Relaxed structures from a DFT study of these cases:
- an O vacancy with added 2 H near the interface of monoclinic HfO2(001) on amorphous SiO2
- an O vacancy near the interface of monoclinic HfO2(001) on amorphous SiO2

They can include metastable forms and reference structures, such as a clean host or a free molecule. Learned potentials proposed many of the starting structures, and made any amorphous part.

A periodic cell (H2Hf50O177Si39, charge +3, net moment 1 μB), relaxed in r2SCAN:
268
Lattice="11.4649 0 0 0.1224 11.5557 0 0 0 26.6217" pbc="T T T"
O 0.536 4.093 0.025
O 3.405 11.317 0.044
O 10.491 1.862 0.091
O 2.837 8.658 0.08
O 7.934 8.861 0.134
O 1.146 6.751 0.191
O 6.131 4.17 0.263
O 2.751 2.28 0.48
O 9.654 5.284 0.542
O 0.539 9.342 0.457
O 7.352 0.346 0.648
O 5.426 7.023 0.747
Hf 5.455 11.405 0.786
Hf 3.51 6.784 0.913
Hf 9.974 9 0.976
Hf 0.785 2.249 1.186
Hf 7.746 4.487 1.192
Hf 4.708 3.217 1.338
Hf 9.203 0.794 1.417
Hf 2.34 10.094 1.527
Hf 0.126 5.581 1.557
O 8.265 2.646 1.746
O 3.579 4.895 1.716
Hf 6.817 7.962 1.661
O 1.159 0.32 1.767
O 5.863 9.711 1.884
O 10.631 7.361 2.001
O 5.486 1.438 2.321
O 7.737 6.15 2.435
O 10.139 10.683 2.415
O 0.901 3.762 2.527
O 3.266 8.381 2.553
O 3.9 11.005 2.65
O 10.771 1.738 2.715
O 8.61 8.662 2.728
O 6.29 4.011 2.785
O 1.675 6.276 2.798
O 8.126 0.542 3.246
O 3.556 2.85 3.207
O 10.33 5.115 3.225
O 1.233 9.742 3.267
O 5.883 7.578 3.489
Hf 0.201 0.002 3.658
Hf 7.133 2.288 3.654
Hf 2.611 4.617 3.669
Hf 9.494 6.963 3.701
Hf 4.827 9.337 3.706
Hf 3.957 1.056 4.008
Hf 10.853 3.354 4.132
Hf 6.312 5.677 4.139
Hf 1.758 7.923 4.11
Hf 8.664 10.294 4.092
O 1.936 0.777 4.395
O 4.311 5.399 4.441
O 6.649 10.029 4.437
O 8.843 3.029 4.472
O 11.217 7.553 4.569
O 5.852 1.31 5.007
O 1.3 3.632 5.078
O 8.21 5.921 5.089
O 3.635 8.242 5.138
O 10.543 10.548 5.068
O 11.143 1.463 5.332
O 4.345 10.721 5.291
O 6.585 3.772 5.356
O 2.046 6.078 5.386
O 8.944 8.386 5.382
O 3.586 2.035 5.894
O 10.481 4.377 5.941
O 1.349 8.975 5.913
O 8.27 11.309 5.919
O 5.951 6.582 6.034
Hf 1.58 1.745 6.27
Hf 8.467 4.048 6.312
Hf 3.921 6.37 6.326
Hf 10.842 8.619 6.345
Hf 6.272 10.959 6.251
Hf 9.895 0.409 6.718
Hf 5.314 2.744 6.688
Hf 3.086 9.662 6.706
Hf 0.738 5.086 6.754
Hf 7.694 7.337 6.758
O 2.13 11.456 7.048
O 8.966 2.231 7.128
O 4.34 4.526 7.089
O 6.702 9.122 7.076
O 11.287 6.863 7.242
O 6.186 1.035 7.644
O 1.629 3.376 7.686
O 8.56 5.648 7.728
O 3.998 7.971 7.747
O 10.873 10.263 7.699
O 4.762 10.523 7.885
O 0.097 1.295 7.963
O 6.999 3.6 7.956
O 2.431 5.959 7.993
O 9.324 8.184 8.073
O 8.823 0.079 8.536
O 4.256 2.429 8.546
O 2.002 9.317 8.499
O 11.155 4.729 8.622
O 6.649 7.031 8.664
Hf 7.931 1.877 8.902
Hf 3.272 4.239 8.877
Hf 5.691 8.803 8.902
Hf 1.08 11.125 8.886
Hf 10.197 6.519 9.101
Hf 4.683 0.557 9.195
Hf 0.141 2.912 9.364
Hf 7.08 5.179 9.352
Hf 2.526 7.577 9.388
Hf 9.4 9.809 9.384
O 2.671 0.303 9.689
O 7.391 9.565 9.708
O 5.059 4.86 9.799
O 9.627 2.483 9.869
O 0.549 7.125 9.91
O 6.503 0.879 10.265
O 2.052 3.137 10.288
O 8.918 5.365 10.317
O 11.308 10.114 10.317
O 4.444 7.731 10.376
O 7.312 3.324 10.52
O 5.102 10.261 10.459
O 0.36 0.992 10.597
H 3.968 2.548 10.599
O 2.828 5.589 10.571
O 9.769 7.977 10.818
O 4.253 1.74 11.047
O 2.156 8.881 11.085
O 8.938 11.009 11.107
O 11.284 3.925 11.241
H 6.572 6 11.251
Hf 4.631 5.919 11.536
Hf 6.997 10.57 11.527
Hf 2.171 1.186 11.58
Hf 9.232 3.777 11.58
Hf 0.253 8.242 11.634
Hf 6.222 2.264 11.838
Hf 3.899 9.481 11.908
Hf 10.677 11.499 11.899
Hf 1.562 4.592 12.033
O 3.053 11.167 12.318
O 5.022 3.87 12.436
O 7.391 8.885 12.389
O 1.557 6.842 12.481
O 9.685 1.594 12.842
O 2.552 2.872 12.831
O 10.587 9.628 12.779
O 7.243 0.711 12.874
O 7.666 3.101 13.038
O 4.03 7.715 12.989
O 5.45 10.588 13.042
O 0.696 0.537 13.143
Hf 9.043 8.193 13.113
O 9.58 4.736 13.22
O 3.349 5.376 13.226
O 10.715 7.005 13.329
Si 4.008 3.139 13.53
O 4.819 1.64 13.559
Si 2.756 6.859 13.576
Si 8.301 1.732 13.671
O 0.673 4.765 13.753
Si 10.729 5.482 14.045
Si 5.057 0.106 14.23
O 1.546 9.77 14.226
O 8.199 6.92 14.419
Si 0.865 11.262 14.522
O 3.901 3.537 15.04
O 2.292 7.369 15.038
O 3.923 11.108 15.036
O 10.803 11.024 15.06
O 8.226 1.699 15.284
O 9.102 9.005 15.278
O 6.164 0.272 15.376
Si 1.652 8.773 15.54
O 10.505 5.338 15.641
O 1.538 0.375 15.758
Si 8.312 7.589 15.865
Si 10.38 9.769 16.003
O 0.124 8.685 16.054
Si 6.906 1.415 16.248
Si 2.97 11.13 16.328
O 6.016 2.769 16.397
Si 4.622 3.611 16.48
O 6.892 7.897 16.494
O 2.554 9.577 16.626
O 4.793 5.188 16.755
O 9.207 6.969 17.054
Si 10.386 5.846 17.168
O 3.557 2.981 17.5
O 9.963 10.248 17.451
O 3.466 0.335 17.587
O 0.31 6.529 17.614
O 7.207 0.819 17.713
O 4.66 7.719 17.68
Si 6.148 8.358 17.852
O 6.358 9.946 17.872
Si 4.304 6.153 17.969
O 10.056 4.739 18.327
O 2.745 5.987 18.266
Si 3.107 1.72 18.388
O 1.527 1.731 18.675
Si 7.032 11.134 18.749
Si 1.302 6.333 18.875
Si 10.026 10.588 19.041
O 5.171 5.646 19.23
O 6.736 7.762 19.248
O 10.79 0.352 19.28
O 8.46 10.762 19.441
O 3.988 1.781 19.719
O 1.359 7.693 19.722
Si 0.386 1.458 19.8
Si 10.761 4.378 19.781
O 0.732 5.133 19.794
O 10.762 9.377 19.822
O 5.916 11.408 19.874
O 10.997 2.803 19.987
Si 6.256 6.465 20.094
O 7.518 5.528 20.392
Si 0.711 8.931 20.497
O 1.82 10.122 20.463
Si 4.814 0.818 20.713
O 9.887 4.856 21.062
O 1.144 0.987 21.172
O 5.858 1.712 21.55
O 5.509 6.833 21.496
O 3.66 0.026 21.569
Si 8.402 5.029 21.648
Si 2.183 11.25 21.583
O 5.252 4.2 21.964
O 0.434 8.556 22.055
O 7.779 3.608 22.193
Si 6.274 3.014 22.386
Si 5.046 5.697 22.552
O 8.325 6.187 22.814
O 1.693 10.637 23.032
O 3.545 5.82 23.074
Si 0.717 9.369 23.416
O 6.061 2.513 23.927
O 5.976 5.805 23.88
Si 7.352 6.589 24.062
O 10.791 9.853 24.076
O 10.053 0.737 24.343
O 1.677 4.729 24.327
O 7.034 8.152 24.334
O 11.227 3.001 24.384
O 3.519 1.43 24.548
Si 3.2 5.186 24.528
O 8.248 10.393 24.488
O 1.326 8.392 24.559
O 10.658 5.499 24.752
Si 9.752 10.805 24.821
Si 4.787 2.439 24.887
O 4.087 3.886 24.956
Si 0.313 4.379 25.033
Si 11.067 1.636 25.173
Si 7.255 9.418 25.323
O 8.081 6.025 25.418
O 1.093 1.058 25.63
O 3.429 6.242 25.681
Si 9.656 6.205 25.791
O 5.984 10.288 25.811
Si 2.724 1.096 25.916
O 10.107 7.719 26.014
Si 1.346 8.225 26.153
O 5.167 1.824 26.37
O 9.825 10.841 26.473

A periodic cell (H2Hf50O177Si39, charge +3, net moment 1 μB), relaxed in r2SCAN:
268
Lattice="11.4649 0 0 0.1224 11.5557 0 0 0 26.6217" pbc="T T T"
O 0.539 4.085 0.032
O 10.486 1.815 0.101
O 1.261 6.73 0.124
O 2.937 8.647 0.103
O 7.949 8.813 0.113
O 3.449 11.326 0.086
O 6.142 4.156 0.306
O 2.784 2.292 0.54
O 9.664 5.268 0.537
O 0.623 9.277 0.493
O 7.455 0.228 0.629
Hf 5.682 11.385 0.679
O 5.371 7.007 0.751
Hf 10.003 8.998 0.967
Hf 3.485 6.811 1.124
Hf 0.779 2.212 1.202
Hf 7.762 4.466 1.225
Hf 9.127 0.764 1.395
Hf 4.731 3.178 1.397
Hf 2.42 10.114 1.549
Hf 0.113 5.54 1.584
Hf 6.805 7.956 1.643
O 1.189 0.296 1.775
O 8.302 2.661 1.808
O 3.626 4.887 1.774
O 5.864 9.705 1.901
O 10.682 7.337 2.004
O 5.48 1.436 2.389
O 7.748 6.15 2.44
O 10.139 10.668 2.408
O 0.918 3.767 2.533
O 3.296 8.35 2.592
O 10.824 1.733 2.736
O 8.616 8.641 2.714
O 6.305 4.009 2.823
O 1.721 6.283 2.77
O 3.869 10.953 2.787
O 10.34 5.097 3.216
O 8.149 0.536 3.295
O 3.553 2.844 3.26
O 1.256 9.724 3.275
O 5.884 7.555 3.483
Hf 0.332 11.538 3.65
Hf 7.137 2.266 3.673
Hf 2.627 4.598 3.699
Hf 9.498 6.958 3.694
Hf 4.862 9.341 3.758
Hf 3.982 1.037 4.038
Hf 10.872 3.323 4.14
Hf 1.765 7.93 4.144
Hf 8.672 10.281 4.092
Hf 6.324 5.668 4.162
O 1.939 0.772 4.414
O 8.863 3.02 4.495
O 4.323 5.385 4.486
O 6.664 10.008 4.477
O 11.229 7.534 4.576
O 5.87 1.294 5.057
O 1.309 3.616 5.101
O 8.228 5.914 5.104
O 10.553 10.525 5.056
O 3.653 8.235 5.175
O 11.144 1.449 5.336
O 6.597 3.762 5.382
O 2.057 6.064 5.412
O 8.95 8.368 5.377
O 4.38 10.712 5.363
O 3.594 2.03 5.932
O 10.5 4.375 5.948
O 1.367 8.959 5.937
O 8.286 11.269 5.95
O 5.97 6.569 6.068
Hf 1.587 1.712 6.272
Hf 8.493 4.016 6.302
Hf 10.852 8.622 6.342
Hf 6.285 10.947 6.309
Hf 3.936 6.353 6.373
Hf 9.908 0.4 6.71
Hf 5.315 2.739 6.71
Hf 0.755 5.069 6.767
Hf 7.714 7.343 6.771
Hf 3.119 9.646 6.753
O 2.133 11.43 7.046
O 8.966 2.212 7.135
O 6.708 9.088 7.11
O 4.36 4.529 7.161
O 11.322 6.856 7.252
O 6.203 1.044 7.684
O 1.65 3.359 7.714
O 10.884 10.264 7.664
O 8.61 5.627 7.759
O 4.018 7.94 7.796
O 0.099 1.294 7.954
O 7.035 3.608 7.97
O 4.792 10.506 7.954
O 2.432 5.921 8.054
O 9.354 8.174 8.052
O 2.024 9.297 8.531
O 8.851 0.081 8.553
O 4.306 2.461 8.584
O 11.141 4.703 8.637
O 6.676 6.988 8.731
Hf 7.897 1.831 8.905
Hf 3.197 4.163 8.913
Hf 1.089 11.116 8.886
Hf 5.685 8.789 8.958
Hf 10.282 6.531 9.084
Hf 4.702 0.587 9.306
Hf 7.239 5.166 9.298
Hf 0.108 2.877 9.389
Hf 9.404 9.819 9.372
Hf 2.523 7.572 9.459
O 2.704 0.271 9.672
O 7.402 9.553 9.7
O 9.582 2.478 9.884
O 5.167 4.829 9.901
O 0.575 7.08 9.933
H 5.376 3.936 10.217
O 11.292 10.112 10.227
O 6.601 0.801 10.294
O 1.972 3.165 10.308
O 4.476 7.651 10.442
O 7.251 3.312 10.549
O 8.888 5.444 10.47
O 5.13 10.195 10.528
O 0.436 0.989 10.551
O 2.896 5.532 10.672
O 9.744 7.921 10.751
O 4.325 1.633 11.081
O 2.16 8.819 11.131
O 8.982 10.894 11.174
O 11.212 3.868 11.285
Hf 2.3 1.209 11.542
Hf 9.182 3.596 11.644
Hf 7.072 10.41 11.613
H 6.645 6.071 11.7
Hf 0.161 8.263 11.722
Hf 4.575 5.962 11.766
Hf 6.143 2.105 11.866
Hf 10.763 11.514 11.866
Hf 3.883 9.475 11.961
Hf 1.514 4.562 12.07
O 7.41 8.611 12.245
Hf 8.53 7.026 12.429
O 3.056 11.149 12.351
O 5.01 3.866 12.48
O 1.466 6.841 12.578
O 11.014 9.809 12.732
O 9.655 1.665 12.799
O 2.553 2.889 12.85
O 7.259 0.62 12.915
O 3.986 7.666 13.044
O 0.733 0.655 13.13
O 7.619 3.035 13.072
O 9.332 4.963 13.105
O 5.489 10.497 13.111
O 10.513 7.07 13.201
O 3.257 5.384 13.334
O 4.805 1.582 13.61
Si 4.013 3.09 13.562
Si 8.281 1.673 13.695
O 0.452 4.755 13.689
Si 2.663 6.877 13.665
Si 10.577 5.574 13.994
Si 5.061 0.029 14.289
O 1.611 9.837 14.28
O 8.118 7.001 14.365
Si 0.868 11.321 14.483
O 10.803 11.096 15.023
O 3.912 3.514 15.064
O 2.238 7.417 15.113
O 3.946 11.006 15.099
O 8.237 1.667 15.307
O 6.169 0.255 15.415
O 8.936 9.215 15.507
O 10.373 5.394 15.574
Si 1.574 8.836 15.579
O 1.569 0.447 15.711
Si 8.244 7.754 15.786
O 11.482 8.714 15.959
Si 10.324 9.869 15.998
Si 6.913 1.398 16.278
Si 2.926 11.139 16.342
O 6.026 2.758 16.421
O 6.779 7.897 16.418
Si 4.632 3.601 16.507
O 2.424 9.627 16.717
O 4.804 5.18 16.771
O 9.09 7.019 16.979
Si 10.269 5.923 17.11
O 3.558 2.989 17.528
O 0.205 6.601 17.54
O 10.194 10.442 17.479
O 3.459 0.347 17.582
O 4.583 7.729 17.649
O 7.21 0.808 17.742
Si 6.087 8.35 17.799
Si 4.225 6.166 17.933
O 6.32 9.937 17.88
O 2.647 5.988 18.111
O 10 4.784 18.262
Si 3.099 1.716 18.397
O 1.519 1.715 18.692
Si 1.241 6.409 18.765
Si 7.034 11.101 18.754
Si 10.065 10.636 19.071
O 6.656 7.731 19.2
O 4.996 5.686 19.27
O 8.472 10.703 19.402
O 10.74 0.419 19.47
O 1.404 7.78 19.585
O 3.992 1.762 19.723
Si 10.724 4.445 19.711
O 0.661 5.259 19.741
Si 0.392 1.516 19.849
O 10.782 9.405 19.851
O 5.948 11.402 19.907
O 11.041 2.893 19.964
Si 6.15 6.469 20.076
O 7.397 5.501 20.359
Si 0.762 8.966 20.448
O 1.826 10.198 20.441
Si 4.823 0.809 20.72
O 9.816 4.892 20.978
O 1.189 1.072 21.214
O 5.463 6.846 21.515
O 3.675 0.031 21.595
O 5.835 1.729 21.569
Si 8.342 5.036 21.581
Si 2.19 11.3 21.586
O 5.191 4.215 22.022
O 0.573 8.51 22.004
O 7.742 3.622 22.165
Si 6.244 3.033 22.392
Si 5.033 5.724 22.592
O 8.306 6.186 22.753
O 1.68 10.664 23.02
O 3.546 5.876 23.181
Si 0.759 9.35 23.365
O 6.067 2.551 23.946
O 5.983 5.829 23.903
Si 7.383 6.59 24.026
O 10.78 9.738 23.974
O 10.151 0.645 24.321
O 1.66 4.627 24.308
O 7.102 8.153 24.277
O 11.187 2.953 24.408
Si 3.148 5.125 24.547
O 1.413 8.433 24.544
O 8.28 10.399 24.514
O 3.534 1.484 24.599
O 10.68 5.48 24.745
Si 9.819 10.718 24.796
Si 4.821 2.464 24.932
O 4.12 3.931 25.035
Si 0.284 4.322 25.038
Si 11.083 1.577 25.197
Si 7.273 9.4 25.297
O 8.114 6.022 25.377
O 1.132 1.089 25.691
O 5.939 10.175 25.738
O 3.206 6.194 25.787
Si 9.674 6.187 25.784
Si 2.771 1.106 25.979
O 10.172 7.681 26.029
Si 1.46 8.265 26.13
O 5.219 1.823 26.393
O 9.987 10.731 26.426

A periodic cell (H2Hf50O177Si39, charge +4), relaxed in r2SCAN:
268
Lattice="11.4649 0 0 0.1224 11.5557 0 0 0 26.6217" pbc="T T T"
O 10.479 1.85 0.047
O 0.52 4.094 0.012
O 2.897 8.654 0.043
O 7.946 8.873 0.093
O 3.439 11.332 0.063
O 1.202 6.745 0.195
O 6.107 4.168 0.289
O 2.777 2.305 0.485
O 0.605 9.321 0.457
O 7.447 0.284 0.585
O 9.658 5.309 0.551
Hf 5.681 11.412 0.59
O 5.512 7.008 0.725
Hf 3.593 6.801 0.854
Hf 10.008 9.042 0.909
Hf 0.772 2.269 1.149
Hf 7.73 4.54 1.189
Hf 9.122 0.823 1.33
Hf 4.688 3.2 1.329
Hf 0.139 5.611 1.53
Hf 2.404 10.115 1.482
Hf 6.842 8.03 1.64
O 1.183 0.336 1.738
O 3.599 4.94 1.736
O 8.292 2.736 1.784
O 5.844 9.753 1.863
O 10.645 7.39 1.992
O 5.475 1.499 2.365
O 10.127 10.738 2.365
O 0.917 3.805 2.507
O 7.767 6.199 2.472
O 3.291 8.384 2.539
O 10.814 1.794 2.7
O 8.623 8.71 2.702
O 6.303 4.083 2.819
O 1.646 6.305 2.835
O 3.839 10.998 2.763
O 8.136 0.6 3.245
O 3.522 2.878 3.207
O 10.337 5.157 3.235
O 1.236 9.761 3.228
O 5.894 7.612 3.484
Hf 0.218 0.029 3.567
Hf 7.136 2.329 3.617
Hf 2.638 4.661 3.631
Hf 9.509 7.006 3.656
Hf 4.833 9.379 3.689
Hf 3.98 1.083 3.971
Hf 8.669 10.35 4.022
Hf 10.872 3.392 4.082
Hf 6.335 5.733 4.141
Hf 1.778 7.973 4.065
O 1.934 0.815 4.397
O 6.659 10.068 4.437
O 8.859 3.076 4.508
O 4.337 5.43 4.478
O 11.231 7.622 4.546
O 5.862 1.348 5.03
O 10.543 10.588 5.01
O 1.307 3.675 5.079
O 3.651 8.274 5.147
O 8.24 5.966 5.167
O 11.143 1.52 5.306
O 4.374 10.754 5.333
O 6.601 3.818 5.405
O 2.073 6.115 5.405
O 8.936 8.428 5.371
O 3.591 2.095 5.894
O 10.508 4.442 5.947
O 1.373 9.053 5.891
O 8.284 11.374 5.886
O 5.981 6.643 6.072
Hf 1.598 1.767 6.215
Hf 10.857 8.722 6.247
Hf 6.295 11.01 6.225
Hf 8.508 4.103 6.276
Hf 3.949 6.415 6.323
Hf 9.905 0.497 6.616
Hf 5.308 2.774 6.669
Hf 0.801 5.098 6.689
Hf 3.114 9.701 6.686
Hf 7.725 7.393 6.775
O 2.148 11.497 7.049
O 4.376 4.581 7.15
O 6.751 9.166 7.115
O 8.975 2.318 7.157
O 11.365 6.928 7.17
O 10.862 10.384 7.6
O 6.203 1.092 7.664
O 1.655 3.422 7.699
O 4.026 8.016 7.77
O 0.102 1.352 7.932
O 8.602 5.654 7.94
O 4.796 10.564 7.915
O 6.951 3.647 8.029
O 2.449 5.994 8.031
O 9.381 8.262 8.03
O 8.768 0.165 8.451
O 2.03 9.363 8.511
O 4.264 2.469 8.578
O 11.139 4.737 8.643
O 6.636 7.042 8.72
Hf 1.085 11.154 8.834
Hf 7.918 1.937 8.874
Hf 3.256 4.267 8.878
Hf 10.365 6.592 8.9
Hf 5.687 8.848 8.906
Hf 4.708 0.591 9.215
Hf 9.347 9.979 9.222
Hf 0.176 2.909 9.323
Hf 6.95 5.175 9.336
Hf 2.537 7.641 9.403
O 2.701 0.322 9.685
O 7.417 9.545 9.736
O 0.608 7.176 9.843
O 9.641 2.461 9.895
O 5.066 4.896 9.89
O 11.195 10.073 10.141
O 6.556 0.992 10.294
O 2.038 3.162 10.307
O 4.479 7.74 10.439
O 0.395 0.947 10.541
O 5.145 10.275 10.504
H 4.038 2.568 10.567
O 7.518 3.518 10.678
O 2.827 5.599 10.663
O 9.729 7.319 10.81
O 4.284 1.781 11.071
O 8.947 11.041 11.065
O 2.12 8.812 11.16
O 11.281 3.83 11.26
Hf 2.183 1.18 11.566
Hf 4.56 5.969 11.646
O 6.872 5.98 11.638
Hf 7.066 10.466 11.597
Hf 0.148 8.065 11.705
Hf 9.404 3.302 11.782
Hf 10.75 11.347 11.82
Hf 6.257 2.249 11.9
Hf 3.871 9.472 11.924
Hf 1.566 4.541 12.086
H 6.996 5.141 12.12
O 3.111 11.191 12.31
O 7.597 8.798 12.382
O 5.061 3.878 12.515
O 1.46 6.763 12.604
Hf 8.546 7.131 12.635
O 10.875 9.615 12.628
O 7.268 0.637 12.902
O 9.692 1.565 12.901
O 2.579 2.856 12.853
O 9.362 4.991 12.889
O 3.976 7.669 13.006
O 0.702 0.53 13.096
O 5.49 10.484 13.093
O 7.703 3.003 13.185
O 3.292 5.358 13.299
O 10.533 7.054 13.391
O 4.882 1.591 13.531
Si 4.04 3.074 13.571
O 0.407 4.655 13.656
Si 2.701 6.848 13.659
Si 8.288 1.59 13.792
Si 10.549 5.495 13.992
O 1.576 9.758 14.239
Si 5.063 0.036 14.253
O 8.07 6.837 14.497
Si 0.827 11.228 14.481
O 10.749 10.964 14.948
O 3.875 11.126 15.006
O 3.896 3.433 15.081
O 2.271 7.37 15.107
O 6.149 0.236 15.404
O 8.249 1.57 15.387
O 10.272 5.199 15.547
O 8.982 9.048 15.537
Si 1.617 8.791 15.58
O 1.476 0.367 15.723
Si 8.261 7.623 15.903
O 11.552 8.69 16.05
Si 10.332 9.78 16.021
Si 6.878 1.352 16.327
Si 2.919 11.149 16.31
O 6.027 2.735 16.409
Si 4.63 3.578 16.524
O 6.802 7.817 16.501
O 2.528 9.601 16.647
O 4.793 5.165 16.724
O 9.135 6.872 17.045
Si 10.287 5.737 17.107
O 0.263 6.386 17.441
O 3.462 0.362 17.531
O 10.161 10.438 17.455
O 3.578 2.986 17.572
O 4.586 7.701 17.681
O 7.147 0.778 17.788
Si 4.261 6.126 17.94
Si 6.085 8.321 17.85
O 6.321 9.909 17.865
O 2.692 5.93 18.149
O 10.026 4.634 18.281
Si 3.112 1.694 18.418
O 1.534 1.683 18.711
Si 1.249 6.317 18.734
Si 7.02 11.046 18.786
Si 10.063 10.608 19.063
O 5.104 5.617 19.215
O 6.681 7.726 19.239
O 10.754 0.382 19.445
O 8.473 10.671 19.399
O 1.328 7.724 19.504
O 4.019 1.684 19.727
O 0.682 5.186 19.732
Si 10.752 4.365 19.753
O 10.775 9.37 19.821
Si 0.414 1.452 19.875
O 5.936 11.294 19.942
O 11.071 2.824 20.044
Si 6.21 6.422 20.075
O 7.471 5.478 20.358
Si 0.745 8.901 20.426
O 1.841 10.108 20.429
Si 4.836 0.736 20.746
O 9.861 4.859 21.007
O 1.206 0.973 21.221
O 5.875 1.662 21.549
O 5.487 6.797 21.482
Si 8.38 4.994 21.604
Si 2.208 11.2 21.59
O 3.809 11.514 21.608
O 5.261 4.162 21.955
O 0.541 8.446 21.978
O 7.79 3.562 22.152
Si 6.288 2.976 22.366
Si 5.046 5.66 22.54
O 8.319 6.135 22.781
O 3.541 5.778 23.048
O 1.705 10.558 23.015
Si 0.733 9.277 23.352
O 6.081 2.497 23.915
O 5.974 5.787 23.869
O 10.768 9.753 23.93
Si 7.365 6.551 24.032
O 10.146 0.674 24.267
O 1.678 4.724 24.335
O 7.108 8.124 24.271
O 11.233 2.984 24.363
Si 3.206 5.163 24.507
O 1.325 8.342 24.543
O 8.276 10.402 24.46
O 3.538 1.416 24.552
O 10.653 5.485 24.741
Si 9.812 10.746 24.742
Si 4.804 2.431 24.866
O 4.095 3.87 24.946
Si 0.304 4.363 25.013
Si 11.085 1.608 25.14
Si 7.278 9.401 25.251
O 8.085 5.997 25.403
O 3.472 6.228 25.649
O 1.119 1.092 25.654
O 5.941 10.188 25.682
Si 9.656 6.199 25.777
Si 2.755 1.1 25.931
O 10.125 7.708 26.002
Si 1.396 8.214 26.136
O 5.202 1.823 26.352
O 9.97 10.778 26.376
